Relaxed structures: F-43m ZnSe(100) on I-42m Cu2CdSnS4(001)

2 cells of ZnSe(100) on 1 of Cu2CdSnS4(001), with [001] along [100]; the film is strained by −1.5% and −1.5% in the plane and +1.8% along its normal. The learned potential PET-MAD placed the film on the substrate, for up to three pairs of terminations. DFT then relaxed up to 6 Å on each side of the interface, with the rest of the substrate held and the rest of the film rigid, and the same atoms of each slab alone.

The interface (5 Cd, 10 Cu, 20 S, 14 Se, 5 Sn and 14 Zn atoms), relaxed in r2SCAN+rVV10:
68
Lattice="5.559 0 0 0 5.559 0 0 0 60.48" pbc="T T F"
Cu 0.001 2.786 7.809
S 4.006 1.345 7.888
S 1.565 4.215 7.888
Cd 0.002 0 9.394
Sn 2.784 2.78 9.423
S 4.131 4.121 10.95
S 1.438 1.434 10.95
Cu 0.003 2.775 12.125
Cu 2.784 5.553 12.122
S 4.217 1.342 13.322
S 1.342 4.217 13.322
Sn 0 0 14.842
Cd 2.78 2.78 14.842
S 1.342 1.342 16.361
S 4.217 4.217 16.361
Cu 2.78 0 17.556
Cu 0 2.78 17.556
S 4.122 1.437 18.75
S 1.437 4.122 18.75
Cd 0 0 20.27
Sn 2.78 2.78 20.27
S 1.437 1.437 21.79
S 4.122 4.122 21.79
Cu 2.78 0 22.984
Cu 0 2.78 22.984
S 4.217 1.342 24.179
S 1.342 4.217 24.179
Sn 0 0 25.698
Cd 2.78 2.78 25.698
S 1.342 1.342 27.218
S 4.217 4.217 27.218
Cu 5.557 2.777 28.399
Cu 2.777 5.556 28.412
S 4.115 1.449 29.59
S 1.436 4.108 29.591
Sn 2.774 2.777 31.132
Cd 5.553 5.556 31.073
S 1.4 1.421 32.617
S 4.149 4.131 32.618
Cu 5.553 2.775 33.81
Zn 2.774 5.555 34.026
Se 4.223 1.415 35.248
Se 1.324 4.136 35.247
Zn 2.774 2.777 36.663
Zn 5.553 5.556 36.706
Se 1.392 1.393 38.117
Se 4.156 4.16 38.117
Zn 5.554 2.777 39.55
Zn 2.775 5.557 39.551
Se 4.165 1.388 40.984
Se 1.385 4.167 40.984
Zn 2.775 2.777 42.421
Zn 5.554 5.557 42.421
Se 1.385 1.388 43.858
Se 4.165 4.167 43.858
Zn 5.554 2.777 45.294
Zn 2.775 5.557 45.294
Se 4.165 1.388 46.731
Se 1.385 4.167 46.731
Zn 2.775 2.777 48.168
Zn 5.554 5.557 48.168
Se 1.375 1.381 49.604
Se 4.171 4.178 49.603
Zn 5.551 2.778 51.054
Zn 2.772 5.557 51.055
Se 3.978 1.574 52.542
Se 1.574 3.977 52.542
Zn 5.551 5.549 52.678

The strained slab of F-43m ZnSe(100) alone (14 Se and 14 Zn atoms), relaxed in r2SCAN+rVV10:
28
Lattice="5.559 0 0 0 5.559 0 0 0 30.72" pbc="T T F"
Zn 2.774 0.001 6.543
Se 4.352 1.577 6.678
Se 1.198 3.981 6.679
Zn 2.773 2.778 8.166
Zn 5.55 5.557 8.164
Se 1.396 1.374 9.618
Se 4.151 4.179 9.62
Zn 5.556 2.778 11.041
Zn 2.775 0 11.063
Se 4.165 1.389 12.483
Se 1.386 4.168 12.483
Zn 2.776 2.778 13.92
Zn 5.555 5.558 13.92
Se 1.386 1.389 15.357
Se 4.165 4.168 15.357
Zn 5.555 2.778 16.793
Zn 2.776 5.558 16.793
Se 4.165 1.389 18.23
Se 1.386 4.168 18.23
Zn 2.776 2.778 19.667
Zn 5.555 5.558 19.667
Se 1.376 1.382 21.103
Se 4.171 4.179 21.102
Zn 5.551 2.779 22.553
Zn 2.773 5.558 22.554
Se 3.978 1.575 24.041
Se 1.574 3.978 24.041
Zn 5.551 5.55 24.177

The interface (5 Cd, 10 Cu, 20 S, 14 Se, 5 Sn and 14 Zn atoms), relaxed in r2SCAN+rVV10:
68
Lattice="5.559 0 0 0 5.559 0 0 0 61.44" pbc="T T F"
S 4.006 1.345 6.948
Cu 0.001 2.786 6.868
S 1.565 4.215 6.947
Cd 0.002 0 8.453
Sn 2.784 2.78 8.482
S 1.438 1.434 10.01
S 4.131 4.121 10.009
Cu 0.003 2.775 11.184
Cu 2.784 5.553 11.181
S 4.217 1.342 12.382
S 1.342 4.217 12.382
Sn 0 0 13.901
Cd 2.78 2.78 13.901
S 1.342 1.342 15.421
S 4.217 4.217 15.421
Cu 2.78 0 16.615
Cu 0 2.78 16.615
S 4.122 1.437 17.81
S 1.437 4.122 17.81
Cd 0 0 19.329
Sn 2.78 2.78 19.329
S 1.437 1.437 20.849
S 4.122 4.122 20.849
Cu 2.78 0 22.044
Cu 0 2.78 22.044
S 4.217 1.342 23.238
S 1.342 4.217 23.238
Sn 0 0 24.758
Cd 2.78 2.78 24.758
S 1.342 1.342 26.277
S 4.217 4.217 26.277
Cu 5.554 2.775 27.467
Cu 2.773 5.553 27.474
S 4.121 1.431 28.651
S 1.419 4.121 28.663
Sn 2.763 2.767 30.17
Cd 5.539 5.546 30.203
S 1.545 1.338 31.706
S 4.019 4.168 31.703
Cu 5.371 2.533 32.218
Se 4.254 1.217 34.032
Zn 0.05 0.442 35.726
Zn 3.476 2.561 35.731
Se 1.728 1.489 37.096
Se 4.535 4.243 37.089
Zn 3.079 0.03 38.521
Zn 0.327 2.845 38.566
Se 4.477 1.432 39.965
Se 1.714 4.228 39.986
Zn 0.32 0.054 41.41
Zn 3.099 2.833 41.41
Se 1.709 1.444 42.847
Se 4.489 4.223 42.847
Zn 3.099 0.054 44.284
Zn 0.32 2.833 44.284
Se 4.489 1.444 45.72
Se 1.709 4.223 45.72
Zn 0.32 0.054 47.157
Zn 3.099 2.833 47.157
Se 1.709 1.444 48.594
Se 4.489 4.223 48.594
Zn 3.111 0.039 50.024
Zn 0.304 2.845 50.026
Se 4.486 1.442 51.478
Se 1.711 4.221 51.478
Zn 0.657 0.388 52.829
Zn 2.765 2.495 52.833
Se 1.704 1.449 54.566

The strained slab of F-43m ZnSe(100) alone (14 Se and 14 Zn atoms), relaxed in r2SCAN+rVV10:
28
Lattice="5.559 0 0 0 5.559 0 0 0 33.6" pbc="T T F"
Se 4.48 1.435 6.498
Zn 5.522 0.399 8.253
Zn 3.443 2.478 8.252
Se 1.703 1.438 9.61
Se 4.482 4.217 9.61
Zn 3.074 0.029 11.058
Zn 0.332 2.847 11.059
Se 4.484 1.437 12.479
Se 1.704 4.217 12.504
Zn 0.316 0.048 13.925
Zn 3.095 2.828 13.925
Se 1.706 1.438 15.361
Se 4.485 4.218 15.361
Zn 3.095 0.048 16.798
Zn 0.316 2.828 16.798
Se 4.485 1.438 18.235
Se 1.706 4.218 18.235
Zn 0.316 0.048 19.671
Zn 3.095 2.828 19.671
Se 1.706 1.438 21.108
Se 4.485 4.218 21.108
Zn 3.107 0.033 22.538
Zn 0.301 2.84 22.54
Se 4.482 1.437 23.992
Se 1.708 4.215 23.992
Zn 0.654 0.382 25.344
Zn 2.761 2.489 25.348
Se 1.7 1.444 27.081
